Relaxed structures from a DFT study of Pd on Hf's site in HfO2 (P21/c)

They can include metastable forms and reference structures, such as a clean host or a free molecule. Learned potentials proposed many of the starting structures, and made any amorphous part.

A periodic cell (Hf47O96Pd), relaxed in HSE06:
144
Lattice="-4.2489 10.3633 -5.2169 4.2489 10.3633 5.2169 11.0918 -5.1816 -5.2374" pbc="T T T"
Hf 7.722 5.372 -8.912
O 6.159 6.509 -7.955
O 6.655 3.848 -7.723
O 6.656 9.019 -7.739
O 8.522 11.197 -7.105
O 8.481 0.876 -7.039
O 8.463 6.043 -7.04
O 3.372 6.056 -7.041
Hf 5.088 10.148 -6.766
Hf 5.081 4.969 -6.748
Hf 7.31 2.378 -6.308
Hf 2.196 7.565 -6.316
Hf 7.307 7.558 -6.319
O 9.025 -1.723 -6.039
O 3.904 3.472 -6.014
O 9.032 3.471 -6.038
O 3.91 8.649 -6.03
O 9.018 8.639 -6.023
O -1.223 8.667 -6.011
O 10.849 -3.941 -5.351
O 10.869 1.244 -5.355
O 10.856 6.437 -5.365
O 5.742 11.619 -5.362
O 10.867 11.596 -5.352
O 5.74 1.257 -5.336
O 5.735 6.438 -5.338
O 0.632 6.459 -5.338
O 0.533 11.639 -5.341
O 6.216 3.92 -5.103
O 1.101 9.146 -5.121
O 6.217 9.107 -5.12
O 8.062 12.047 -4.466
O 2.931 12.071 -4.451
O 8.06 1.711 -4.434
O 2.94 6.899 -4.425
O 8.046 6.889 -4.435
O -2.233 12.086 -4.433
Hf 9.782 2.794 -4.15
Hf 4.654 13.173 -4.151
Hf 9.762 13.151 -4.155
Hf 9.76 -2.378 -4.144
Hf 4.643 2.808 -4.133
Hf -0.46 8.004 -4.142
Hf 4.645 8.002 -4.138
Hf 9.757 7.984 -4.136
Hf 6.868 0.215 -3.705
Hf 12.049 0.163 -3.741
Hf 1.762 5.405 -3.7
Hf 6.877 5.398 -3.703
Hf 11.993 5.406 -3.73
Hf 1.726 10.629 -3.687
Hf 6.87 10.574 -3.707
Hf 11.984 10.581 -3.71
Hf 6.876 15.749 -3.714
O 8.581 -0.882 -3.424
O 3.464 4.293 -3.382
O 8.59 4.295 -3.424
O -1.637 9.509 -3.414
O 3.455 9.502 -3.419
O 8.578 9.478 -3.407
O 3.488 14.671 -3.417
O 8.59 14.653 -3.424
O 10.45 1.304 -2.76
O 0.19 11.845 -2.775
O 5.306 1.34 -2.723
O 0.202 6.533 -2.727
O 5.3 6.514 -2.722
O 10.424 6.506 -2.744
O 5.301 11.699 -2.742
O 10.419 11.699 -2.734
O 5.325 16.878 -2.738
O 5.774 -1.334 -2.508
O 0.671 3.849 -2.5
O 10.902 3.828 -2.519
O 5.783 3.862 -2.475
O 5.776 9.031 -2.506
O 10.893 9.03 -2.492
O 0.662 9.067 -2.501
O 5.797 14.21 -2.513
O 0.837 14.387 -2.306
O 2.491 0.892 -1.83
O 7.617 0.879 -1.824
O 12.726 6.044 -1.828
O 2.506 6.052 -1.81
O 7.628 6.06 -1.828
O 2.478 11.245 -1.814
O 7.621 11.251 -1.831
O 2.561 16.48 -1.826
Hf 4.192 -0.226 -1.55
Hf -0.899 4.971 -1.525
Hf 4.232 4.994 -1.514
Hf 9.342 4.956 -1.544
Hf 9.332 10.148 -1.529
Hf -0.902 10.172 -1.526
Hf 4.202 10.151 -1.542
Hf -0.847 15.273 -1.533
Hf 4.23 15.342 -1.537
Hf 11.572 2.334 -1.135
Hf 1.259 2.351 -1.116
Hf 6.435 2.382 -1.088
Hf 1.324 7.566 -1.092
Hf 6.449 7.552 -1.084
Hf 11.553 7.553 -1.101
Hf 6.439 12.742 -1.098
Hf 1.321 12.791 -1.105
Hf 1.325 17.913 -1.092
O 13.273 3.436 -0.834
O 3.007 3.471 -0.802
O 8.136 3.478 -0.809
O 3.042 8.644 -0.812
O 8.151 8.652 -0.806
O 3.078 13.828 -0.8
O 4.886 6.42 -0.113
O 9.989 6.431 -0.131
O 4.874 11.621 -0.125
O 0.235 3.906 0.1
O 10.47 3.91 0.086
O 0.248 9.101 0.111
O 5.347 9.103 0.103
O 10.464 9.102 0.106
O 5.372 14.301 0.109
O 0.227 19.458 0.119
O 5.296 3.86 0.169
O 0.222 14.265 0.169
Pd 3.694 2.693 0.827
O 2.091 6.877 0.777
O 7.186 6.888 0.786
O 12.303 6.89 0.781
O 2.073 12.091 0.801
O 7.187 12.073 0.785
O 2.075 17.27 0.805
Hf 3.793 7.986 1.082
Hf 8.891 7.973 1.074
Hf 3.782 13.178 1.07
Hf 5.996 10.578 1.507
Hf 5.983 5.363 1.555
O 2.705 4.195 1.759
O 2.608 9.481 1.801
O 7.709 9.484 1.798
O 2.615 14.684 1.805
O 4.445 6.543 2.493
O 4.421 11.695 2.487
O 4.922 9.042 2.72
Hf 3.341 10.127 3.689

A periodic cell (Hf47O96Pd), relaxed in HSE06:
144
Lattice="-4.2489 10.3633 -5.2169 4.2489 10.3633 5.2169 11.0918 -5.1816 -5.2374" pbc="T T T"
Hf 7.745 5.371 -8.93
O 6.18 6.477 -7.955
O 6.652 3.699 -7.682
O 6.641 9.01 -7.729
O 8.386 0.985 -6.998
O 3.387 6.041 -7.037
O 8.479 6.034 -7.042
O 8.476 11.222 -7.044
Hf 5.116 4.914 -6.769
Hf 5.081 10.139 -6.757
Hf 2.198 7.541 -6.319
Hf 7.303 7.539 -6.315
Pd 7.397 2.487 -6.067
O 9.001 -1.697 -6.017
O 3.912 3.472 -6.006
O 9.075 3.457 -6.023
O 3.902 8.644 -6.031
O 9.017 8.636 -6.044
O -1.204 8.654 -6.021
O 10.844 -3.921 -5.35
O 5.795 1.32 -5.409
O 10.865 6.449 -5.358
O 0.627 11.623 -5.353
O 10.87 11.641 -5.409
O 10.856 1.274 -5.34
O 0.625 6.436 -5.336
O 5.741 6.397 -5.335
O 5.72 11.606 -5.348
O 6.31 3.904 -5.115
O 1.108 9.106 -5.118
O 6.211 9.084 -5.119
O 8.084 1.709 -4.437
O 2.932 6.894 -4.427
O 8.065 6.877 -4.446
O -2.19 12.072 -4.418
O 2.939 12.071 -4.442
O 8.013 12.078 -4.439
Hf 4.657 2.798 -4.152
Hf 9.768 -2.386 -4.147
Hf 9.832 2.829 -4.124
Hf -0.464 7.986 -4.138
Hf 4.646 7.978 -4.14
Hf 9.767 7.994 -4.148
Hf 9.77 13.116 -4.134
Hf -0.468 13.166 -4.148
Hf 4.653 13.165 -4.142
Hf 6.86 0.186 -3.725
Hf 11.991 0.21 -3.715
Hf 1.754 5.395 -3.691
Hf 6.9 5.406 -3.689
Hf 11.999 5.416 -3.712
Hf 1.762 10.575 -3.709
Hf 6.861 10.565 -3.703
Hf 11.939 10.634 -3.706
Hf 6.89 15.755 -3.697
O 8.586 -0.872 -3.43
O 3.475 4.301 -3.416
O 8.6 4.288 -3.41
O 8.53 9.426 -3.414
O -1.621 9.5 -3.416
O 3.471 9.487 -3.416
O 3.471 14.656 -3.408
O 8.614 14.661 -3.425
O 10.254 11.52 -2.933
O 5.309 1.318 -2.765
O 10.421 1.331 -2.739
O 0.187 6.525 -2.717
O 5.318 6.514 -2.732
O 10.419 6.502 -2.743
O 0.188 11.696 -2.734
O 5.294 11.697 -2.727
O 5.315 16.876 -2.733
O 5.792 -1.334 -2.518
O 5.785 3.84 -2.517
O 10.919 3.849 -2.51
O 0.641 3.875 -2.479
O 0.684 9.034 -2.501
O 5.766 9.029 -2.502
O 10.896 9 -2.516
O 0.673 14.208 -2.506
O 5.79 14.207 -2.498
O 7.627 0.887 -1.858
O 2.501 0.885 -1.815
O 2.51 6.062 -1.815
O 7.631 6.06 -1.821
O 12.732 6.062 -1.823
O 7.603 11.235 -1.823
O 2.501 11.254 -1.816
O 2.514 16.428 -1.833
Hf 9.357 10.18 -1.578
Hf 4.215 -0.218 -1.536
Hf -0.957 5.017 -1.498
Hf 4.223 4.965 -1.535
Hf 9.344 4.965 -1.529
Hf -0.88 10.172 -1.544
Hf 4.215 10.157 -1.526
Hf -0.892 15.326 -1.529
Hf 4.221 15.333 -1.532
Hf 1.309 2.386 -1.089
Hf 6.448 2.373 -1.107
Hf 11.558 2.365 -1.092
Hf 1.331 7.558 -1.096
Hf 6.449 7.57 -1.096
Hf 11.548 7.558 -1.104
Hf 6.438 12.734 -1.089
Hf 1.33 12.755 -1.085
Hf 1.335 17.922 -1.104
O 3.032 3.469 -0.805
O 8.153 3.47 -0.808
O 13.268 3.453 -0.823
O 3.038 8.654 -0.803
O 8.154 8.655 -0.809
O 3.029 13.859 -0.774
O 4.876 6.442 -0.129
O 9.993 6.44 -0.126
O 4.87 11.633 -0.109
O 0.222 3.937 0.116
O 5.351 3.923 0.096
O 10.466 3.922 0.103
O 0.242 9.121 0.111
O 5.351 9.113 0.109
O 10.454 9.123 0.09
O 0.224 14.311 0.113
O 5.35 14.288 0.122
O 0.235 19.47 0.126
O 2.067 6.903 0.8
O 7.189 6.891 0.783
O 12.298 6.9 0.789
O 2.067 12.107 0.811
O 7.205 12.065 0.787
O 2.073 17.268 0.783
Hf 3.787 7.99 1.079
Hf 8.892 7.991 1.062
Hf 3.769 13.209 1.112
Hf 6.008 5.396 1.507
Hf 5.998 10.587 1.522
O 2.611 4.305 1.799
O 2.614 9.5 1.806
O 7.713 9.484 1.806
O 2.57 14.71 1.865
O 4.447 6.513 2.469
O 4.438 11.716 2.496
O 4.916 9.037 2.721
Hf 3.347 10.138 3.708

A periodic cell (Hf47O96Pd, charge -1, net moment 1 μB), relaxed in HSE06:
144
Lattice="-4.2489 10.3633 -5.2169 4.2489 10.3633 5.2169 11.0918 -5.1816 -5.2374" pbc="T T T"
Hf 7.737 5.407 -8.947
O 6.174 6.523 -7.961
O 6.652 3.906 -7.8
O 6.655 9.036 -7.729
O 8.561 0.86 -7.114
O 8.484 6.062 -7.053
O 3.371 6.057 -7.033
O 8.484 11.243 -7.04
Hf 5.074 10.151 -6.767
Hf 5.09 4.947 -6.732
Pd 7.497 2.455 -6.618
Hf 2.192 7.557 -6.316
Hf 7.301 7.561 -6.324
O 9.035 -1.73 -6.043
O 3.881 3.458 -6.039
O 9.039 3.465 -6.031
O -1.205 8.638 -6.028
O 3.893 8.667 -6.02
O 9.021 8.651 -6.032
O 10.86 -3.932 -5.358
O 10.867 1.241 -5.354
O 5.731 6.481 -5.36
O 0.627 6.442 -5.345
O 10.848 6.436 -5.347
O 0.62 11.618 -5.31
O 5.74 11.626 -5.347
O 10.844 11.618 -5.326
O 5.512 1.119 -5.175
O 6.139 3.999 -5.103
O 1.102 9.107 -5.109
O 6.219 9.118 -5.119
O 8.06 1.634 -4.514
O 2.938 6.904 -4.428
O 8.048 6.899 -4.435
O -2.173 12.096 -4.418
O 2.94 12.07 -4.427
O 8.051 12.085 -4.422
Hf 4.686 2.779 -4.173
Hf 9.697 2.765 -4.165
Hf 9.757 -2.372 -4.147
Hf -0.462 7.983 -4.139
Hf 4.657 7.993 -4.148
Hf 9.755 8.001 -4.137
Hf -0.46 13.175 -4.132
Hf 4.653 13.167 -4.141
Hf 9.766 13.176 -4.143
Hf 6.847 0.241 -3.741
Hf 11.987 0.218 -3.712
Hf 1.777 5.392 -3.703
Hf 6.857 5.389 -3.722
Hf 11.967 5.382 -3.714
Hf 1.758 10.577 -3.696
Hf 6.88 10.579 -3.7
Hf 11.992 10.579 -3.7
Hf 6.876 15.758 -3.703
O 8.577 -0.899 -3.415
O 3.476 4.31 -3.413
O 8.568 4.288 -3.419
O -1.634 9.495 -3.419
O 3.471 9.488 -3.414
O 8.598 9.508 -3.423
O 3.469 14.668 -3.416
O 8.581 14.661 -3.412
O 5.302 1.349 -2.662
O 10.42 1.327 -2.743
O 0.21 6.515 -2.732
O 5.305 6.516 -2.737
O 10.414 6.519 -2.74
O 0.188 11.699 -2.715
O 5.296 11.693 -2.735
O 10.417 11.718 -2.661
O 5.307 16.874 -2.735
O 5.773 -1.339 -2.503
O 0.681 3.84 -2.5
O 5.796 3.848 -2.498
O 10.889 3.845 -2.507
O 0.673 9.031 -2.499
O 5.785 9.024 -2.508
O 10.906 9.039 -2.506
O 0.671 14.211 -2.494
O 5.777 14.208 -2.504
O 7.635 0.907 -1.852
O 2.493 0.857 -1.799
O 12.726 6.044 -1.834
O 2.506 6.057 -1.809
O 7.616 6.054 -1.817
O 2.497 11.234 -1.812
O 7.589 11.219 -1.803
O 2.5 16.414 -1.814
Hf 4.225 -0.211 -1.528
Hf -0.868 4.953 -1.524
Hf 4.222 4.96 -1.544
Hf 9.327 4.961 -1.538
Hf 4.219 10.145 -1.533
Hf -0.891 10.164 -1.535
Hf 9.349 10.182 -1.482
Hf -0.894 15.33 -1.516
Hf 4.218 15.328 -1.53
Hf 1.333 2.372 -1.09
Hf 6.434 2.374 -1.09
Hf 11.548 2.379 -1.101
Hf 1.321 7.557 -1.086
Hf 6.451 7.556 -1.096
Hf 11.553 7.557 -1.105
Hf 1.323 12.737 -1.079
Hf 6.433 12.735 -1.087
Hf 1.326 17.922 -1.087
O 3.047 3.463 -0.803
O 8.155 3.468 -0.802
O 13.267 3.467 -0.81
O 3.036 8.649 -0.802
O 8.163 8.642 -0.806
O 3.038 13.823 -0.808
O 4.877 6.439 -0.121
O 9.987 6.427 -0.126
O 4.851 11.613 -0.125
O 0.25 3.917 0.119
O 5.354 3.926 0.111
O 10.47 3.921 0.106
O 0.204 9.096 0.109
O 5.354 9.108 0.102
O 10.502 9.06 0.1
O 0.24 14.285 0.116
O 5.337 14.295 0.104
O 0.245 19.466 0.093
O 2.075 6.899 0.799
O 7.185 6.901 0.798
O 12.31 6.878 0.774
O 2.066 12.069 0.799
O 7.125 12.126 0.822
O 2.078 17.255 0.78
Hf 3.79 7.987 1.077
Hf 8.906 7.992 1.075
Hf 3.785 13.16 1.078
Hf 6.008 5.399 1.517
Hf 6.012 10.584 1.515
O 2.613 4.314 1.813
O 2.599 9.48 1.804
O 7.722 9.495 1.801
O 2.61 14.654 1.801
O 4.438 6.515 2.499
O 4.436 11.693 2.491
O 4.915 9.024 2.708
Hf 3.352 10.146 3.685

A periodic cell (Hf47O96Pd, charge -2), relaxed in HSE06:
144
Lattice="-4.2489 10.3633 -5.2169 4.2489 10.3633 5.2169 11.0918 -5.1816 -5.2374" pbc="T T T"
Hf 7.723 5.359 -8.903
O 6.174 6.51 -7.958
O 6.623 3.82 -7.689
O 6.645 9.033 -7.731
O 8.486 0.659 -7.079
O 3.362 6.056 -7.035
O 8.487 6.053 -7.035
O 8.484 11.236 -7.048
Hf 5.074 10.161 -6.774
Hf 5.084 4.951 -6.727
Hf 2.188 7.556 -6.321
Hf 7.308 7.568 -6.33
O 9.07 -1.812 -6.061
Pd 7.38 2.581 -6.084
O 3.86 3.45 -6.048
O 9.152 3.481 -6.038
O -1.194 8.642 -6.029
O 3.884 8.675 -6.036
O 9.024 8.663 -6.029
O 10.875 1.245 -5.354
O 5.73 6.561 -5.382
O 5.718 11.638 -5.363
O 10.868 11.639 -5.403
O 10.855 -3.955 -5.34
O 5.674 1.281 -5.311
O 0.625 6.439 -5.345
O 10.859 6.439 -5.348
O 0.622 11.618 -5.334
O 1.109 9.109 -5.118
O 6.211 9.144 -5.129
O 5.936 4.182 -4.959
O 8.091 1.7 -4.442
O 2.939 6.898 -4.432
O 8.054 6.901 -4.442
O -2.187 12.07 -4.403
O 2.935 12.083 -4.424
O 8.018 12.086 -4.436
Hf 9.765 -2.384 -4.15
Hf 9.775 2.822 -4.17
Hf 4.656 7.996 -4.162
Hf 4.657 13.169 -4.152
Hf 4.639 2.812 -4.148
Hf -0.465 7.989 -4.135
Hf 9.768 7.999 -4.14
Hf 9.781 13.127 -4.103
Hf -0.477 13.168 -4.127
Hf 6.861 0.248 -3.758
Hf 11.982 0.211 -3.722
Hf 1.757 5.389 -3.695
Hf 6.861 5.445 -3.685
Hf 11.998 5.395 -3.715
Hf 1.759 10.58 -3.704
Hf 6.879 10.574 -3.705
Hf 12.009 10.593 -3.667
Hf 6.884 15.752 -3.703
O 8.589 -0.868 -3.449
O 3.44 4.293 -3.379
O 8.565 4.303 -3.422
O 8.545 9.443 -3.412
O -1.613 9.512 -3.425
O 3.472 9.5 -3.427
O 3.481 14.681 -3.432
O 8.58 14.655 -3.418
O 10.287 11.538 -2.909
O 5.301 1.337 -2.722
O 10.428 1.331 -2.75
O 0.201 6.516 -2.732
O 5.3 6.529 -2.73
O 10.418 6.491 -2.745
O 0.206 11.713 -2.727
O 5.294 11.693 -2.742
O 5.305 16.879 -2.737
O 5.787 -1.332 -2.522
O 0.703 3.821 -2.51
O 10.896 3.842 -2.52
O 0.691 9.03 -2.508
O 5.774 9.028 -2.507
O 10.893 8.975 -2.521
O 0.676 14.218 -2.492
O 5.778 14.204 -2.518
O 5.775 3.846 -2.448
O 7.618 0.895 -1.852
O 2.504 0.869 -1.806
O 12.722 6.02 -1.817
O 2.506 6.061 -1.812
O 7.622 6.066 -1.788
O 2.492 11.223 -1.81
O 7.6 11.22 -1.814
O 2.503 16.403 -1.81
Hf -0.924 4.956 -1.555
Hf 9.39 10.216 -1.553
Hf 4.226 -0.214 -1.536
Hf 4.215 4.958 -1.522
Hf 9.334 4.963 -1.543
Hf 4.212 10.142 -1.537
Hf -0.871 10.165 -1.532
Hf -0.882 15.336 -1.513
Hf 4.223 15.326 -1.536
Hf 1.315 2.367 -1.076
Hf 6.434 2.376 -1.096
Hf 11.559 2.372 -1.104
Hf 11.559 7.548 -1.109
Hf 1.32 7.552 -1.09
Hf 6.46 7.582 -1.085
Hf 1.33 12.75 -1.08
Hf 6.434 12.726 -1.104
Hf 1.331 17.914 -1.089
O 13.273 3.45 -0.81
O 3.035 3.46 -0.788
O 8.151 3.468 -0.811
O 3.054 8.634 -0.811
O 8.169 8.665 -0.805
O 3.068 13.794 -0.842
O 4.889 6.438 -0.124
O 9.987 6.44 -0.13
O 4.862 11.598 -0.128
O 0.251 3.902 0.132
O 5.342 3.922 0.129
O 10.466 3.931 0.089
O 0.305 9.11 0.121
O 5.358 9.104 0.112
O 10.495 9.115 0.082
O 0.243 14.283 0.112
O 5.354 14.291 0.092
O 0.246 19.45 0.131
O 2.087 6.887 0.795
O 7.186 6.919 0.809
O 12.291 6.897 0.796
O 2.081 12.072 0.799
O 7.141 12.093 0.8
O 2.08 17.274 0.795
Hf 3.792 7.982 1.078
Hf 8.913 8.003 1.058
Hf 3.814 13.152 1.075
Hf 6.012 5.399 1.51
Hf 6.007 10.578 1.523
O 2.665 14.643 1.732
O 2.611 4.307 1.814
O 2.622 9.48 1.811
O 7.725 9.497 1.799
O 4.451 6.513 2.472
O 4.437 11.68 2.501
O 4.924 9.022 2.727
Hf 3.353 10.124 3.713

A periodic cell (Hf47O96Pd, charge -2), relaxed in HSE06:
144
Lattice="-4.2489 10.3633 -5.2169 4.2489 10.3633 5.2169 11.0918 -5.1816 -5.2374" pbc="T T T"
Hf 7.729 5.409 -8.935
O 6.17 6.553 -7.957
O 6.588 3.989 -7.783
O 6.664 9.048 -7.728
Pd 7.591 2.415 -7.052
O 8.464 0.666 -6.969
O 3.35 6.048 -7.028
O 8.477 6.051 -7.034
O 8.492 11.251 -7.043
Hf 5.066 10.158 -6.761
Hf 5.081 4.954 -6.708
Hf 2.192 7.555 -6.315
Hf 7.304 7.573 -6.329
O 9.075 -1.806 -6.064
O 9.102 3.376 -6.138
O 3.873 3.452 -6.04
O -1.196 8.628 -6.031
O 3.915 8.625 -6.037
O 9.033 8.655 -6.039
O 10.865 -3.946 -5.352
O 5.732 6.516 -5.364
O 10.867 11.622 -5.359
O 10.857 1.231 -5.342
O 0.631 6.437 -5.34
O 10.839 6.437 -5.345
O 0.611 11.616 -5.303
O 5.731 11.635 -5.346
O 5.527 1.124 -5.181
O 1.109 9.109 -5.113
O 6.218 9.138 -5.123
O 6.066 4.071 -5.046
O 2.932 6.908 -4.413
O 8.031 6.937 -4.424
O -2.184 12.116 -4.4
O 2.917 12.113 -4.389
O 8.045 12.09 -4.44
O 8.016 1.727 -4.198
Hf 4.707 2.783 -4.178
Hf 9.644 2.765 -4.202
Hf 4.659 7.994 -4.153
Hf 9.756 13.194 -4.156
Hf 9.756 -2.373 -4.141
Hf -0.457 7.986 -4.139
Hf 9.756 8.001 -4.137
Hf -0.461 13.178 -4.124
Hf 4.654 13.167 -4.146
Hf 6.845 0.25 -3.722
Hf 11.977 0.225 -3.706
Hf 1.774 5.385 -3.692
Hf 6.853 5.407 -3.721
Hf 11.962 5.373 -3.722
Hf 1.753 10.583 -3.697
Hf 6.89 10.585 -3.703
Hf 12.015 10.553 -3.698
Hf 6.868 15.756 -3.704
O 8.606 4.373 -3.47
O -1.615 9.526 -3.454
O 8.59 -0.883 -3.428
O 3.47 4.305 -3.406
O 3.482 9.51 -3.435
O 8.602 9.515 -3.428
O 3.484 14.69 -3.438
O 8.547 14.652 -3.415
O 10.396 11.694 -2.776
O 10.425 1.333 -2.731
O 5.289 1.35 -2.656
O 0.189 6.508 -2.719
O 5.299 6.523 -2.734
O 10.417 6.518 -2.738
O 0.194 11.707 -2.712
O 5.3 11.695 -2.737
O 5.296 16.874 -2.735
O 5.767 -1.351 -2.505
O 0.695 3.824 -2.504
O 5.799 3.85 -2.478
O 10.89 3.847 -2.518
O 0.684 9.026 -2.515
O 5.79 9.027 -2.511
O 10.902 9.017 -2.516
O 0.676 14.215 -2.491
O 5.77 14.203 -2.507
O 2.489 0.849 -1.789
O 2.495 6.048 -1.801
O 7.611 6.05 -1.796
O 12.721 6.022 -1.829
O 2.492 11.218 -1.801
O 7.604 11.225 -1.809
O 2.499 16.405 -1.818
O 7.558 0.796 -1.726
Hf 9.33 4.964 -1.553
Hf 4.23 -0.212 -1.525
Hf -0.876 4.936 -1.515
Hf 4.221 4.956 -1.544
Hf -0.898 10.134 -1.527
Hf 4.219 10.143 -1.539
Hf 9.377 10.198 -1.486
Hf -0.888 15.34 -1.52
Hf 4.219 15.327 -1.532
Hf 1.333 2.371 -1.082
Hf 6.434 2.366 -1.088
Hf 11.537 2.382 -1.117
Hf 11.558 7.55 -1.106
Hf 1.306 7.559 -1.081
Hf 6.457 7.565 -1.096
Hf 1.318 12.73 -1.08
Hf 6.438 12.732 -1.087
Hf 1.33 17.915 -1.089
O 8.171 3.439 -0.839
O 3.051 3.455 -0.802
O 13.271 3.464 -0.825
O 3.049 8.631 -0.823
O 8.172 8.657 -0.812
O 3.045 13.809 -0.825
O 4.883 6.44 -0.126
O 9.982 6.428 -0.131
O 4.852 11.607 -0.128
O 0.252 3.914 0.123
O 5.351 3.927 0.117
O 10.465 3.925 0.095
O 0.249 9.113 0.09
O 5.357 9.11 0.1
O 10.515 9.061 0.092
O 0.25 14.285 0.119
O 5.339 14.292 0.101
O 0.254 19.459 0.099
O 2.073 6.905 0.798
O 7.182 6.919 0.801
O 12.299 6.883 0.788
O 2.063 12.072 0.801
O 7.125 12.122 0.821
O 2.111 17.223 0.78
Hf 3.791 7.985 1.069
Hf 8.915 7.997 1.068
Hf 3.795 13.148 1.072
Hf 6.012 5.402 1.508
Hf 6.018 10.583 1.516
O 2.619 4.328 1.807
O 2.613 9.487 1.79
O 7.726 9.498 1.801
O 2.641 14.649 1.784
O 4.446 6.517 2.483
O 4.437 11.685 2.491
O 4.92 9.018 2.709
Hf 3.356 10.144 3.68

A periodic cell (Hf47O96Pd, charge -3, net moment 1 μB), relaxed in HSE06:
144
Lattice="-4.2489 10.3633 -5.2169 4.2489 10.3633 5.2169 11.0918 -5.1816 -5.2374" pbc="T T T"
Hf 7.744 5.469 -8.994
O 6.18 6.528 -7.899
O 6.65 3.852 -7.731
O 6.637 9.02 -7.684
O 3.381 6.064 -7.055
O 8.498 6.101 -7.056
O 8.494 0.884 -7.041
O 8.526 11.285 -7.043
Hf 5.104 4.981 -6.758
Hf 5.097 10.149 -6.778
Hf 7.315 2.377 -6.322
Hf 2.197 7.553 -6.315
Hf 7.305 7.567 -6.299
O 8.975 -1.722 -6.042
O 3.903 3.498 -5.997
O 9.007 3.496 -6.032
O -1.164 8.567 -6.049
O 3.901 8.671 -6.022
O 8.971 8.7 -5.901
O 10.866 1.333 -5.409
O 10.831 6.465 -5.352
O 5.771 11.634 -5.374
O 5.741 1.273 -5.337
O 0.631 6.422 -5.343
O 5.745 6.443 -5.326
O 0.642 11.603 -5.341
O 10.861 11.635 -5.326
O 10.668 -4.026 -5.206
O 6.217 3.931 -5.109
O 1.11 9.094 -5.098
O 6.202 9.115 -5.093
O 11.15 -1.123 -5.039
O 2.974 6.865 -4.493
O 8.064 1.713 -4.443
O 8.053 6.883 -4.406
O -2.088 12.031 -4.416
O 2.963 12.059 -4.447
O 8.076 12.085 -4.432
Hf 9.801 -2.394 -4.179
Hf 9.794 2.791 -4.168
Hf 4.663 13.167 -4.166
Hf 9.795 13.203 -4.159
Hf 4.64 2.815 -4.124
Hf -0.469 7.998 -4.134
Hf 4.635 7.998 -4.142
Hf 9.763 7.988 -4.116
Hf -0.543 13.247 -4.13
Hf 6.886 0.211 -3.701
Hf 12.048 0.172 -3.749
Hf 1.718 5.401 -3.7
Hf 6.873 5.391 -3.692
Hf 12.006 5.399 -3.707
Hf 1.739 10.601 -3.706
Hf 6.885 10.592 -3.715
Hf 12.002 10.58 -3.687
Hf 6.88 15.768 -3.713
O 8.563 -0.888 -3.405
O 8.585 4.292 -3.421
O -1.642 9.478 -3.41
O 3.454 9.477 -3.402
O 8.575 9.489 -3.384
O 3.472 14.651 -3.421
O 8.58 14.665 -3.404
O 3.422 4.261 -3.335
O -1.775 14.489 -3.11
O 10.463 1.307 -2.783
O 5.323 11.702 -2.768
O 5.303 1.332 -2.732
O 5.328 6.548 -2.73
O 10.415 6.498 -2.732
O 0.187 6.555 -2.74
O 0.209 11.723 -2.71
O 10.419 11.702 -2.726
O 5.308 16.87 -2.731
O 0.617 3.953 -2.614
O 5.796 -1.34 -2.509
O 10.892 3.83 -2.516
O 5.77 3.857 -2.503
O 10.876 9.025 -2.498
O 0.676 9.068 -2.495
O 5.786 9.051 -2.495
O 0.669 14.241 -2.489
O 5.787 14.208 -2.524
O 2.574 6.25 -1.957
O 2.424 0.623 -1.838
O 7.632 0.899 -1.838
O 7.615 6.045 -1.808
O 12.721 6.053 -1.824
O 2.528 11.278 -1.84
O 7.626 11.253 -1.82
O 2.504 16.403 -1.831
Hf 4.19 -0.229 -1.549
Hf -0.857 4.914 -1.507
Hf 4.191 5.036 -1.507
Hf 9.336 4.954 -1.544
Hf -0.904 10.175 -1.535
Hf 4.222 10.16 -1.531
Hf 9.335 10.158 -1.523
Hf -0.897 15.317 -1.459
Hf 4.22 15.315 -1.534
Pd 2.27 2.574 -1.27
Hf 6.42 2.375 -1.094
Hf 11.606 2.389 -1.117
Hf 11.554 7.548 -1.096
Hf 1.329 7.587 -1.109
Hf 6.448 7.571 -1.091
Hf 1.329 12.743 -1.085
Hf 6.446 12.754 -1.102
Hf 1.324 17.912 -1.097
O 8.154 3.464 -0.815
O 13.292 3.508 -0.791
O 8.166 8.637 -0.822
O 3.024 8.718 -0.761
O 3.034 13.848 -0.788
O 2.855 4.287 -0.268
O 4.895 11.645 -0.182
O 9.967 6.427 -0.134
O 4.902 6.465 -0.113
O 5.374 3.892 0.089
O 10.474 3.931 0.091
O 0.232 9.142 0.11
O 5.352 9.107 0.102
O 10.457 9.118 0.099
O 0.235 14.29 0.133
O 5.372 14.281 0.063
O 0.311 19.446 0.103
O 2.094 6.881 0.769
O 7.197 6.887 0.791
O 12.244 6.927 0.799
O 2.059 12.069 0.776
O 7.191 12.08 0.788
O 2.091 17.231 0.79
Hf 3.775 8.004 1.102
Hf 8.913 7.982 1.075
Hf 3.814 13.163 1.117
Hf 6.005 5.389 1.512
Hf 5.987 10.587 1.522
O 7.752 9.471 1.749
O 2.556 9.434 1.84
O 2.534 14.602 1.837
O 4.312 11.568 2.325
O 4.428 6.482 2.489
O 4.912 8.976 2.702
Hf 3.431 10.241 3.706
